Relaxed surfaces of VB (Cmcm)

Miller indices refer to the conventional cell with roughly a = 3.0 Å, b = 8.0 Å, c = 3.0 Å. A slab's termination, or an adsorbate's site, needn't be the most stable one. Unless it was free, the lattice is the bulk crystal's, which may come from another functional.

A (111) slab (14 B and 14 V atoms), relaxed in r2SCAN:
28
Lattice="4.2344 0 0 -1.0845 4.1395 0 0 0 27.6038" pbc="T T F"
B 2.703 3.996 7.334
V 1.631 0.452 7.502
V -0.468 2.044 7.929
B 1.648 2.715 7.897
B 0.624 3.4 9.318
V 2.734 4.067 9.509
V 1.702 1.515 9.899
B -0.414 2.175 10.099
B 2.786 2.869 11.377
V 0.668 3.531 11.549
V 3.874 0.974 11.963
B 1.755 1.629 12.137
B 0.722 2.327 13.42
V 2.84 2.981 13.598
V 1.808 0.428 14.006
B 3.926 1.082 14.184
B 2.893 1.78 15.467
V 0.774 2.435 15.641
V 2.896 4.018 16.055
B 1.862 0.54 16.227
B 0.828 1.234 17.504
V 2.947 1.894 17.705
V 0.829 3.482 18.095
B 4.024 0.009 18.286
B 3 0.694 19.707
V 0.882 1.365 19.674
V 3.017 2.957 20.102
B 0.86 3.553 20.269

A (010) slab (8 B and 8 V atoms), relaxed in r2SCAN:
16
Lattice="2.9574 0 0 0 3.0305 0 0 0 28.9285" pbc="T T F"
V 0.739 0 7.34
B 2.218 1.515 7.947
B 0.739 1.515 8.945
V 2.218 0 9.628
V 0.739 1.515 11.287
B 2.218 0 11.959
B 0.739 0 12.963
V 2.218 1.515 13.64
V 0.739 0 15.289
B 2.218 1.515 15.966
B 0.739 1.515 16.969
V 2.218 0 17.642
V 0.739 1.515 19.3
B 2.218 0 19.983
B 0.739 0 20.981
V 2.218 1.515 21.589

A (131) slab (14 B and 14 V atoms), relaxed in r2SCAN:
28
Lattice="4.2344 0 0 0.981 5.1083 0 0 0 25.1482" pbc="T T F"
V 2.654 4.413 7.374
B 0.638 1.217 7.574
B 4.799 4.983 7.7
V 2.718 1.734 8.02
V 0.637 3.059 8.87
B 3.781 5.021 9.171
B 2.741 3.58 9.352
V 0.68 0.43 9.626
V 2.79 1.732 10.581
B 1.703 3.696 10.812
B 0.672 2.262 11.011
V 3.819 4.225 11.232
V 0.73 0.414 12.255
B 3.872 2.388 12.471
B 2.842 0.945 12.677
V 1.749 2.919 12.893
V 3.876 4.215 13.916
B 1.808 1.07 14.137
B 1.757 4.744 14.336
V 3.924 1.6 14.567
V 1.799 2.902 15.522
B 4.953 4.861 15.796
B 3.914 3.42 15.978
V 1.842 0.273 16.278
V 3.996 1.598 17.129
B 2.896 3.458 17.448
B 1.841 2.115 17.574
V 0.806 4.027 17.774

A (130) slab (14 B and 14 V atoms), relaxed in r2SCAN:
28
Lattice="2.9574 0 0 0 6.0564 0 0 0 27.3287" pbc="T T F"
B 0.739 3.779 7.383
V 0.739 1.499 7.611
V 2.218 5.351 7.803
B 2.218 3.096 7.856
B 0.739 6.026 9.292
V 0.739 3.789 9.564
V 2.218 1.567 9.735
B 2.218 5.36 10.032
B 0.739 2.235 11.284
V 0.739 6.047 11.55
V 2.218 3.831 11.778
B 2.218 1.575 12.029
B 0.739 4.512 13.291
V 0.739 2.258 13.548
V 2.218 0.045 13.78
B 2.218 3.847 14.038
B 0.739 0.728 15.3
V 0.739 4.528 15.551
V 2.218 2.312 15.778
B 2.218 0.068 16.044
B 0.739 2.999 17.296
V 0.739 0.736 17.594
V 2.218 4.57 17.765
B 2.218 2.333 18.037
V 0.739 3.008 19.526
B 0.739 5.263 19.473
V 2.218 0.804 19.718
B 2.218 4.58 19.945

A (190) slab (24 B and 24 V atoms), relaxed in r2SCAN:
48
Lattice="2.9574 0 0 0 14.2125 0 0 0 25.3604" pbc="T T F"
V 2.218 12.258 7.35
B 0.739 10.706 7.581
V 2.218 0.962 8.205
B 2.218 10.316 8.311
B 0.739 13.572 8.36
V 0.739 8.765 8.787
V 2.218 3.875 9.046
B 0.739 2.254 9.207
B 2.218 13.277 9.322
V 0.739 11.669 9.559
V 2.218 6.846 9.844
B 0.739 5.143 10.061
B 2.218 1.976 10.164
V 0.739 0.332 10.391
V 2.218 9.704 10.658
B 0.739 8.065 10.926
B 2.218 4.875 11.004
V 0.739 3.227 11.243
V 2.218 12.618 11.556
B 0.739 10.966 11.777
B 2.218 7.781 11.87
V 0.739 6.13 12.072
V 2.218 1.32 12.41
B 0.739 13.888 12.632
B 2.218 10.683 12.729
V 0.739 9.04 12.95
V 2.218 4.229 13.288
B 0.739 2.578 13.49
B 2.218 13.606 13.583
V 0.739 11.954 13.804
V 2.218 7.132 14.118
B 2.218 2.294 14.434
B 0.739 5.485 14.356
V 0.739 0.655 14.702
V 2.218 10.028 14.969
B 0.739 8.383 15.197
B 2.218 5.216 15.299
V 0.739 3.513 15.517
V 2.218 12.903 15.802
B 0.739 11.295 16.039
B 2.218 8.105 16.153
V 0.739 6.485 16.315
V 2.218 1.594 16.573
B 0.739 0.044 17.05
B 2.218 10.999 17.001
V 0.739 9.397 17.156
B 2.218 13.865 17.779
V 0.739 12.314 18.01

A (191) slab (26 B and 26 V atoms), relaxed in r2SCAN:
52
Lattice="4.2344 0 0 -1.2913 10.3312 0 0 0 26.1669" pbc="T T F"
V 2.632 1.139 7.449
B 0.548 1.513 7.941
V -0.648 9.671 8.161
B 1.614 2.749 8.465
B 1.456 9.79 8.752
V 1.478 7.585 9.001
V 3.698 2.984 9.103
B 3.77 0.829 9.283
B -0.623 7.859 9.531
V -0.552 5.651 9.781
V 1.659 1.064 9.907
B 0.41 9.204 10.055
B 1.553 5.932 10.387
V 1.605 3.716 10.494
V 2.53 9.464 10.677
B 2.589 7.272 10.878
B 3.719 3.969 11.167
V 3.767 1.763 11.376
V 0.462 7.544 11.502
B 0.52 5.331 11.686
B 1.649 2.024 12
V 0.418 10.132 12.21
V 2.64 5.596 12.316
B 2.68 3.391 12.499
B 3.823 0.061 12.83
V 2.585 8.178 13.043
V 0.565 3.649 13.124
B 0.618 1.434 13.337
B 0.47 8.436 13.668
V 0.51 6.231 13.851
V 2.732 1.695 13.957
B 1.501 9.803 14.166
B 2.63 6.496 14.481
V 2.688 4.283 14.665
V -0.617 10.064 14.791
B -0.569 7.858 15
B 0.561 4.555 15.289
V 0.62 2.363 15.49
V 1.545 8.111 15.673
B 1.597 5.895 15.78
B 2.74 2.623 16.112
V 2.782 0.432 16.259
V -0.532 6.176 16.386
B -0.461 3.968 16.636
B 0.671 0.666 16.884
V -0.548 8.843 17.064
V 1.671 4.242 17.166
B 1.694 2.037 17.415
B 1.536 9.078 17.702
V 3.798 2.156 18.006
B 2.602 10.314 18.226
V 1.809 0.357 18.718

A (151) slab (18 B and 18 V atoms), relaxed in r2SCAN:
36
Lattice="4.2344 0 0 -1.1879 6.6344 0 0 0 26.02" pbc="T T F"
V 2.637 2.885 7.45
B 0.553 3.337 7.816
B 1.606 4.678 8.031
V 0.634 1.22 8.599
V -0.541 5.045 8.595
B 2.743 1.584 9.133
B -0.453 3.007 9.3
V 1.66 3.399 9.845
V 1.609 6.091 9.768
B -0.516 6.507 10.353
B 1.71 1.314 10.534
V 3.832 1.729 11.084
V -0.466 4.419 11.103
B 1.651 4.831 11.645
B 2.683 6.278 11.796
V 1.755 0.048 12.341
V 1.705 2.731 12.396
B -0.413 3.14 12.935
B 0.62 4.592 13.085
V 2.736 5 13.624
V 3.874 1.049 13.679
B 1.758 1.454 14.224
B 2.791 2.9 14.375
V 0.673 3.312 14.918
V 0.609 6.003 14.936
B 2.732 6.418 15.486
B 0.723 1.224 15.667
V 2.781 4.333 16.175
V 2.833 1.64 16.252
B 0.66 4.725 16.72
B 1.698 6.147 16.887
V 0.748 2.686 17.425
V -0.427 6.511 17.421
B 2.836 3.054 17.989
B -0.346 4.395 18.204
V 1.804 4.847 18.57

A (081) slab (22 B and 22 V atoms), relaxed in r2SCAN:
44
Lattice="3.0305 0 0 1.5153 12.4881 0 0 0 24.8537" pbc="T T F"
V 3.031 0.181 7.386
B 1.515 1.711 7.534
B 1.515 3.429 8.031
V 3.031 4.953 8.153
V 1.515 9.788 8.305
B 3.031 11.375 8.376
B 1.515 0.597 8.914
V 3.031 2.244 9.003
V 1.515 6.921 9.164
B 3.031 8.59 9.328
B 3.031 10.299 9.813
V 1.515 11.921 9.984
V 1.515 4.188 10.144
B 3.031 5.782 10.288
B 3.031 7.501 10.738
V 1.515 9.119 10.925
V 1.515 1.369 11.081
B 3.031 2.983 11.242
B 3.031 4.715 11.729
V 1.515 6.333 11.88
V 3.031 11.05 12.02
B 3.031 0.184 12.186
B 3.031 1.908 12.668
V 1.515 3.53 12.833
V 3.031 8.247 12.974
B 1.515 9.865 13.124
B 1.515 11.597 13.611
V 1.515 0.723 13.772
V 3.031 5.461 13.929
B 1.515 7.079 14.115
B 1.515 8.798 14.566
V 3.031 10.392 14.71
V 3.031 2.659 14.87
B 1.515 4.281 15.041
B 1.515 5.99 15.526
V 3.031 7.659 15.69
B 1.515 1.495 15.94
V 1.515 12.335 15.851
B 1.515 3.205 16.477
V 3.031 4.792 16.548
V 1.515 9.627 16.701
B 3.031 11.15 16.822
B 1.515 0.381 17.319
V 3.031 1.911 17.467

A (170) slab (20 B and 20 V atoms), relaxed in r2SCAN:
40
Lattice="2.9574 0 0 0 11.3367 0 0 0 25.329" pbc="T T F"
V 2.218 8.889 7.35
B 0.739 7.322 7.46
B 2.218 6.88 8.159
V 2.218 0.391 8.409
V 0.739 5.3 8.523
B 0.739 10.122 8.456
V 2.218 3.312 9.427
B 2.218 9.757 9.389
B 0.739 1.598 9.505
V 0.739 8.134 9.505
B 2.218 1.262 10.428
V 2.218 6.094 10.457
B 0.739 4.44 10.604
V 0.739 10.937 10.551
B 2.218 4.084 11.526
V 0.739 2.422 11.605
V 2.218 8.932 11.567
B 0.739 7.268 11.668
V 2.218 0.435 12.632
B 2.218 6.915 12.593
V 0.739 5.261 12.697
B 0.739 10.117 12.736
V 2.218 3.274 13.724
B 2.218 9.765 13.661
B 0.739 1.612 13.803
V 0.739 8.101 13.762
B 2.218 1.256 14.725
V 2.218 6.096 14.778
B 0.739 4.434 14.901
V 0.739 10.939 14.872
B 2.218 4.098 15.824
V 2.218 8.898 15.824
V 0.739 2.384 15.902
B 0.739 7.275 15.94
V 2.218 0.396 16.806
V 0.739 5.305 16.92
B 2.218 6.911 16.873
B 0.739 10.153 17.17
B 2.218 9.711 17.869
V 0.739 8.143 17.979

A (171) slab (22 B and 22 V atoms), relaxed in r2SCAN:
44
Lattice="4.2344 0 0 0.8776 8.4199 0 0 0 26.1958" pbc="T T F"
V 2.636 1.854 7.45
B 0.548 2.242 7.901
B 1.608 3.532 8.31
V 0.627 0.09 8.356
B 2.742 0.289 8.887
V 3.694 3.818 8.925
B 3.771 1.697 9.306
V 3.679 6.51 9.337
V 1.659 1.991 9.905
B 1.554 6.872 9.898
V 1.607 4.682 10.236
B 2.591 8.246 10.264
V 3.824 0.154 10.86
B 3.72 5 10.882
V 3.768 2.825 11.301
B 4.759 6.403 11.266
B 1.65 3.144 11.898
V 2.641 6.731 11.868
V 1.707 0.953 12.315
B 2.682 4.553 12.266
B 3.822 1.274 12.91
V 0.569 4.869 12.86
B 0.62 2.69 13.286
V 4.75 7.514 13.336
V 2.734 3.011 13.88
B 2.637 7.831 13.93
B 2.791 0.82 14.298
V 2.678 5.653 14.327
V 0.674 1.139 14.895
B 4.794 5.98 14.929
V 0.617 3.809 15.335
B 1.599 7.383 15.314
B 2.728 4.137 15.932
V 3.712 7.701 15.959
V 2.782 1.972 16.291
B 3.765 5.511 16.298
B 0.671 2.266 16.889
V 1.64 5.873 16.859
V 0.747 0.146 17.271
B 1.699 3.675 17.309
V 3.814 3.873 17.839
B 2.834 0.431 17.885
B 3.894 1.722 18.295
V 1.806 2.11 18.746

A (041) slab (14 B and 14 V atoms), relaxed in r2SCAN:
28
Lattice="3.0305 0 0 1.5153 7.1414 0 0 0 25.0326" pbc="T T F"
V 1.515 7.128 7.34
B 3.031 3.819 7.604
B 3.031 5.626 7.626
V 1.515 2.214 7.84
V 1.515 4.737 8.866
B 3.031 1.345 9.187
B 3.031 3.121 9.224
V 3.031 6.909 9.468
V 1.515 2.296 10.596
B 1.515 6.032 10.848
B 3.031 0.687 10.865
V 3.031 4.431 11.124
V 3.031 6.986 12.249
B 1.515 3.592 12.52
B 1.515 5.378 12.512
V 3.031 1.984 12.784
V 3.031 4.539 13.909
B 1.515 1.142 14.168
B 1.515 2.938 14.185
V 1.515 6.674 14.437
V 3.031 2.062 15.564
B 1.515 0.483 15.846
B 3.031 5.85 15.809
V 1.515 4.234 16.166
V 1.515 6.756 17.192
B 3.031 3.344 17.407
B 3.031 5.152 17.428
V 1.515 1.842 17.693

A (261) slab (22 B and 22 V atoms), relaxed in r2SCAN:
44
Lattice="6.0564 0 0 2.2747 6.2446 0 0 0 24.301" pbc="T T F"
V 4.553 0.511 7.383
B 6.092 1.948 7.383
B 0.667 0.405 7.613
V 2.279 1.947 7.658
V 4.495 3.225 8.262
B 6.749 3.219 8.333
B 6.156 4.843 8.254
V 2.27 4.779 8.509
V 4.505 6.048 9.106
B 3.815 1.372 9.203
B 6.762 5.979 9.449
V 6.038 1.322 9.504
V 2.22 2.608 10.097
B 3.812 4.183 10.116
B 4.464 2.547 10.38
V 6.068 4.08 10.359
B 1.549 0.727 11.082
V 2.234 5.414 11.072
V 3.787 0.647 11.33
B 4.485 5.337 11.298
V 6.008 1.97 12.03
B 1.547 3.532 12.034
B 2.207 1.894 12.267
V 3.802 3.455 12.271
B 5.324 0.088 13.003
V 6.023 4.778 12.971
V 1.52 0.011 13.229
B 2.205 4.698 13.219
V 3.742 1.346 13.942
B 5.346 2.878 13.921
B 5.998 1.243 14.185
V 1.534 2.818 14.204
V 3.772 4.104 14.797
B 5.322 5.691 14.851
B 5.995 4.054 15.098
V 7.579 5.622 15.195
V 1.484 0.646 15.792
B 3.654 0.582 16.047
B 3.061 2.207 15.968
V 5.315 2.2 16.039
V 1.474 3.478 16.643
B 3.087 5.021 16.688
B 3.718 3.477 16.918
V 5.256 4.915 16.918

A (150) slab (16 B and 16 V atoms), relaxed in r2SCAN:
32
Lattice="2.9574 0 0 0 8.5683 0 0 0 25.3559" pbc="T T F"
B 0.739 6.981 7.372
V 2.218 8.541 7.444
B 2.218 6.452 8.011
V 0.739 4.834 8.167
B 0.739 1.058 8.689
V 2.218 2.741 8.818
V 0.739 7.53 9.502
B 2.218 0.59 9.567
B 0.739 3.727 10.121
V 2.218 5.386 10.182
V 0.739 1.606 10.87
B 2.218 3.263 10.993
B 0.739 6.395 11.535
V 2.218 8.057 11.636
V 0.739 4.277 12.311
B 2.218 5.93 12.41
B 0.739 0.521 12.946
V 2.218 2.174 13.045
V 0.739 6.962 13.719
B 2.218 0.056 13.821
B 0.739 3.188 14.363
V 2.218 4.845 14.486
V 0.739 1.065 15.174
B 2.218 2.724 15.235
B 0.739 5.861 15.789
V 2.218 7.49 15.854
V 0.739 3.71 16.538
B 2.218 5.393 16.667
V 2.218 1.617 17.189
B 0.739 -0.001 17.345
V 0.739 6.479 17.912
B 2.218 8.038 17.984

A (001) slab (10 B and 10 V atoms), relaxed in r2SCAN:
20
Lattice="3.0305 0 0 1.5153 4.0019 0 0 0 27.8682" pbc="T T F"
B 1.515 0.444 7.331
V 1.515 2.884 7.348
V 3.031 1.183 8.71
B 3.031 3.481 8.779
B 1.515 0.507 10.238
V 1.515 2.832 10.242
V 3.031 1.179 11.709
B 3.031 3.505 11.721
B 1.515 0.503 13.194
V 1.515 2.825 13.197
V 3.031 1.177 14.671
B 3.031 3.499 14.674
B 1.515 0.497 16.147
V 1.515 2.823 16.159
V 3.031 1.17 17.626
B 3.031 3.495 17.63
B 1.515 0.52 19.09
V 1.515 2.819 19.158
V 3.031 1.118 20.52
B 3.031 3.558 20.537

A (140) slab (26 B and 26 V atoms), relaxed in r2SCAN:
52
Lattice="2.9574 0 0 0 14.5261 0 0 0 25.4168" pbc="T T F"
B 0.739 12.636 7.387
V 2.218 14.182 7.602
V 0.739 10.427 7.939
B 2.218 12.049 7.978
B 0.739 6.651 8.197
V 2.218 8.262 8.413
B 2.218 6.036 8.747
V 0.739 4.42 8.779
B 0.739 0.615 8.946
V 2.218 2.282 9.232
V 0.739 12.977 9.554
B 2.218 0.065 9.772
B 0.739 9.132 9.798
V 2.218 10.772 10.016
V 0.739 6.954 10.368
B 0.739 3.138 10.623
B 2.218 8.575 10.622
V 2.218 4.785 10.847
V 0.739 0.95 11.168
B 2.218 2.589 11.445
B 0.739 11.649 11.461
V 2.218 13.294 11.726
V 0.739 9.463 12.032
B 0.739 5.655 12.297
B 2.218 11.098 12.287
V 2.218 7.3 12.558
V 0.739 3.464 12.859
B 2.218 5.109 13.12
B 0.739 14.192 13.13
V 2.218 1.301 13.385
V 0.739 11.996 13.691
B 0.739 8.175 13.972
B 2.218 13.641 13.956
V 2.218 9.813 14.249
V 0.739 5.979 14.57
B 0.739 2.189 14.795
B 2.218 7.626 14.793
V 2.218 3.81 15.048
V 0.739 14.518 15.401
B 2.218 1.632 15.619
B 0.739 10.699 15.644
V 2.218 12.313 15.862
V 0.739 8.481 16.184
B 2.218 10.149 16.471
V 2.218 6.344 16.638
B 0.739 4.728 16.67
V 0.739 2.502 17.004
B 2.218 4.113 17.219
B 0.739 13.241 17.439
V 2.218 0.337 17.478
V 0.739 11.108 17.815
B 2.218 12.654 18.03

A (281) slab (26 B and 26 V atoms), relaxed in r2SCAN:
52
Lattice="6.646 0 0 0.5592 6.7166 0 0 0 24.8943" pbc="T T F"
V 4.596 3.298 7.428
B 2.734 4.22 7.518
B 3.974 5.297 7.897
V 2.075 2.186 8.125
V 1.97 6.236 8.107
B 6.654 3.127 8.242
B 1.313 4.232 8.5
V 5.952 5.152 8.791
V 6.071 1.097 8.899
B 4.046 2.047 9.068
B 5.359 3.167 9.467
V 3.983 6.714 9.624
V 3.338 4.077 9.653
B 1.416 0.953 9.831
B 2.733 2.079 10.252
V 0.731 3.024 10.37
V 1.366 5.634 10.463
B 5.986 6.576 10.616
B 0.097 0.997 11.028
V 4.745 1.942 11.191
V 5.372 4.556 11.298
B 3.359 5.506 11.442
B 4.67 6.638 11.825
V 2.105 0.869 11.982
V 2.735 3.47 12.114
B 0.726 4.416 12.251
B 2.038 5.559 12.644
V 6.674 6.504 12.781
V 6.745 2.389 12.912
B 4.74 3.337 13.069
B 6.051 4.468 13.453
V 4.038 5.418 13.597
V 4.105 1.315 13.703
B 2.108 2.26 13.866
B 3.424 3.398 14.279
V 1.398 4.341 14.431
V 1.474 0.234 14.525
B 6.118 1.179 14.642
B 0.789 2.305 15.063
V 6.072 5.897 15.242
V 5.426 3.261 15.27
B 3.491 0.091 15.427
B 4.804 1.211 15.826
V 2.78 2.161 15.995
V 3.458 4.822 16.103
B 1.451 5.743 16.395
B 2.197 0.13 16.652
V 0.13 1.072 16.769
V 0.794 3.739 16.787
B 5.436 4.677 16.997
B 6.676 5.754 17.376
V 4.814 6.677 17.466
